Relaxed structures: I41/a SrWO4(001) on Fm-3m CaO(100)

2 cells of SrWO4(001) on 5 of CaO(100), with [1-10] along [01-3]; the film is strained by −0.9% and −0.9% in the plane and +0.3% along its normal. The learned potential PET-MAD placed the film on the substrate, for up to three pairs of terminations. DFT then relaxed up to 6 Å on each side of the interface, with the rest of the substrate held and the rest of the film rigid, and the same atoms of each slab alone.

The interface (40 Ca, 96 O, 14 Sr and 14 W atoms), relaxed in r2SCAN+rVV10:
164
Lattice="3.3892 6.7783 0 -6.7783 3.3892 0 0 0 51.84" pbc="T T F"
Ca -1.694 1.692 6.53
Ca -5.083 5.081 6.53
Ca -1.694 5.081 6.53
Ca 1.696 5.081 6.53
Ca -1.694 8.47 6.53
O -3.39 3.386 6.561
O -0.001 3.386 6.561
O -3.39 6.775 6.561
O -0.001 6.775 6.561
O 3.389 6.775 6.561
O -1.695 1.694 8.906
Ca -6.778 3.388 8.896
Ca -3.389 3.388 8.896
Ca 0.001 3.388 8.896
O -5.085 5.084 8.906
O -1.695 5.084 8.906
O 1.694 5.084 8.906
Ca -3.389 6.777 8.896
Ca 0.001 6.777 8.896
O -1.695 8.473 8.906
O 0 0 11.287
Ca -1.695 1.695 11.287
O -3.389 3.389 11.287
O 0 3.389 11.287
Ca -5.084 5.084 11.287
Ca -1.695 5.084 11.287
Ca 1.695 5.084 11.287
O -3.389 6.778 11.287
O 0 6.778 11.287
Ca -1.695 8.473 11.287
Ca 0 0 13.684
O -1.695 1.695 13.684
Ca -3.389 3.389 13.684
Ca 0 3.389 13.684
O -5.084 5.084 13.684
O -1.695 5.084 13.684
O 1.695 5.084 13.684
Ca -3.389 6.778 13.684
Ca 0 6.778 13.684
O -1.695 8.473 13.684
O 0 0 16.08
Ca -1.695 1.695 16.08
O -3.389 3.389 16.08
O 0 3.389 16.08
Ca -5.084 5.084 16.08
Ca -1.695 5.084 16.08
Ca 1.695 5.084 16.08
O -3.389 6.778 16.08
O 0 6.778 16.08
Ca -1.695 8.473 16.08
Ca 0 0 18.477
O -1.695 1.695 18.477
Ca -3.389 3.389 18.477
Ca 0 3.389 18.477
O -5.084 5.084 18.477
O -1.695 5.084 18.477
O 1.695 5.084 18.477
Ca -3.389 6.778 18.477
Ca 0 6.778 18.477
O -1.695 8.473 18.477
Ca -5.082 5.088 20.848
Ca -1.695 5.08 20.848
Ca -1.715 1.706 20.884
O -3.39 3.386 20.852
O 0 3.39 20.88
Ca 1.716 5.073 20.884
O -3.387 6.783 20.853
O 0.041 6.768 20.887
O 3.349 6.79 20.887
Ca -1.694 8.473 20.856
O -1.664 5.04 23.14
O -5.112 5.13 23.14
O -1.694 8.474 23.127
Ca -6.744 3.397 23.248
Ca -3.468 3.445 23.245
Ca 0.001 3.39 23.202
Ca -3.309 6.724 23.245
Ca -0.033 6.773 23.249
O -1.784 1.78 23.447
O 1.786 5 23.447
O -0.159 0.526 25.529
O 0.165 6.26 25.529
O -4.122 3.462 25.658
O -2.65 6.713 25.658
Sr -2.194 1.99 26.156
Sr 2.2 4.796 26.156
W -5.524 3.989 26.627
W -1.248 6.189 26.628
O -1.241 4.471 27.193
O -5.531 5.707 27.189
O -0.57 7.471 27.682
O -2.812 9.487 27.683
O -3.839 3.714 28.38
O -2.933 6.466 28.379
O -1.328 1.431 28.467
O 1.336 5.359 28.467
Sr 0.004 3.395 29.312
W -3.384 5.09 29.416
W 1.699 6.784 29.48
Sr -1.69 8.479 29.549
O -1.932 4.685 30.377
O -4.835 5.496 30.379
O 3.13 6.43 30.485
O 0.27 7.14 30.487
O -1.106 2.162 31.411
O -3.967 2.935 31.41
O 1.117 4.629 31.41
O -2.801 7.246 31.411
W -2.537 2.548 32.409
Sr -5.927 4.243 32.408
Sr -0.844 5.938 32.408
W -4.232 7.631 32.409
O -2.152 3.98 33.405
O -4.624 6.202 33.408
O 0.46 7.897 33.408
O -3.847 9.064 33.405
O -0.389 1.966 34.377
O -4.696 3.132 34.379
O 0.388 4.827 34.379
O -2.083 7.05 34.377
W 0.004 3.395 35.376
Sr -3.385 5.09 35.377
Sr 1.699 6.785 35.377
W -1.691 8.479 35.376
O 1.436 3.01 36.374
O -1.425 3.782 36.376
O -0.259 8.094 36.374
O -3.12 8.866 36.376
O -0.578 1.24 37.347
O -4.495 3.857 37.348
O 0.589 5.551 37.348
O -2.272 6.324 37.347
Sr -2.538 2.549 38.345
W -5.927 4.242 38.346
W -0.843 5.937 38.346
Sr -4.233 7.632 38.345
O -1.235 4.508 39.345
O -5.542 5.674 39.342
O -0.458 7.369 39.342
O -2.929 9.591 39.345
O -1.346 1.451 40.341
O -3.737 3.646 40.341
O 1.347 5.34 40.341
O -3.04 6.534 40.341
Sr 0.003 3.397 41.333
W -3.386 5.089 41.328
W 1.698 6.783 41.328
Sr -1.691 8.48 41.333
O -1.939 4.726 42.308
O -4.833 5.452 42.306
O 3.144 6.421 42.308
O 0.25 7.146 42.306
O -1.04 2.148 43.315
O -4.039 2.95 43.32
O 1.044 4.645 43.32
O -2.735 7.231 43.315
W -2.538 2.547 44.239
W -4.233 7.631 44.239
Sr -5.929 4.245 44.288
Sr -0.845 5.94 44.288
O -2.114 3.933 45.245
O -4.65 6.24 45.241
O 0.434 7.935 45.241
O -3.809 9.017 45.245

The strained slab of I41/a SrWO4(001) alone (56 O, 14 Sr and 14 W atoms), relaxed in r2SCAN+rVV10:
84
Lattice="3.3892 6.7783 0 -6.7783 3.3892 0 0 0 33.6" pbc="T T F"
O -0.523 1.278 6.949
O -4.548 3.827 6.949
O 0.536 5.523 6.949
O -2.217 6.364 6.95
Sr -2.533 2.557 7.896
Sr -4.227 7.642 7.896
W -5.923 4.25 7.968
W -0.84 5.946 7.968
O -1.253 4.448 8.893
O -5.509 5.751 8.887
O -0.425 7.446 8.888
O -2.947 9.532 8.894
O -1.308 1.464 9.86
O -3.756 3.651 9.86
O 1.328 5.345 9.86
O -3.003 6.547 9.86
W -3.376 5.098 10.841
W 1.708 6.792 10.841
Sr 0.013 3.403 10.858
Sr -1.682 8.487 10.858
O -1.938 4.746 11.835
O -4.813 5.449 11.838
O 3.146 6.44 11.835
O 0.271 7.144 11.838
O -1.096 2.168 12.834
O -3.957 2.941 12.833
O 1.127 4.635 12.833
O -2.791 7.252 12.834
W -2.528 2.554 13.832
Sr -5.918 4.249 13.831
Sr -0.834 5.944 13.831
W -4.222 7.638 13.832
O -2.143 3.986 14.828
O -4.614 6.208 14.831
O 0.47 7.903 14.831
O -3.837 9.07 14.828
O -0.379 1.972 15.8
O -4.686 3.138 15.802
O 0.397 4.833 15.802
O -2.074 7.056 15.8
W 0.014 3.401 16.799
Sr -3.376 5.096 16.8
Sr 1.708 6.791 16.8
W -1.681 8.485 16.799
O 1.445 3.016 17.796
O -1.416 3.788 17.799
O -0.249 8.1 17.796
O -3.11 8.872 17.799
O -0.568 1.246 18.769
O -4.486 3.863 18.77
O 0.598 5.557 18.77
O -2.263 6.33 18.769
Sr -2.529 2.555 19.767
W -5.917 4.248 19.768
W -0.833 5.943 19.768
Sr -4.223 7.638 19.767
O -1.225 4.514 20.767
O -5.532 5.681 20.764
O -0.448 7.375 20.764
O -2.92 9.598 20.767
O -1.336 1.457 21.763
O -3.728 3.652 21.763
O 1.356 5.347 21.763
O -3.03 6.54 21.763
Sr 0.013 3.403 22.756
W -3.376 5.095 22.75
W 1.708 6.79 22.75
Sr -1.682 8.486 22.756
O -1.93 4.732 23.731
O -4.824 5.458 23.729
O 3.154 6.427 23.731
O 0.26 7.153 23.729
O -1.03 2.154 24.737
O -4.03 2.957 24.743
O 1.054 4.651 24.743
O -2.725 7.238 24.737
W -2.529 2.553 25.662
Sr -5.92 4.251 25.71
Sr -0.836 5.946 25.71
W -4.223 7.637 25.662
O -2.104 3.939 26.667
O -4.64 6.246 26.663
O 0.444 7.941 26.663
O -3.799 9.023 26.667
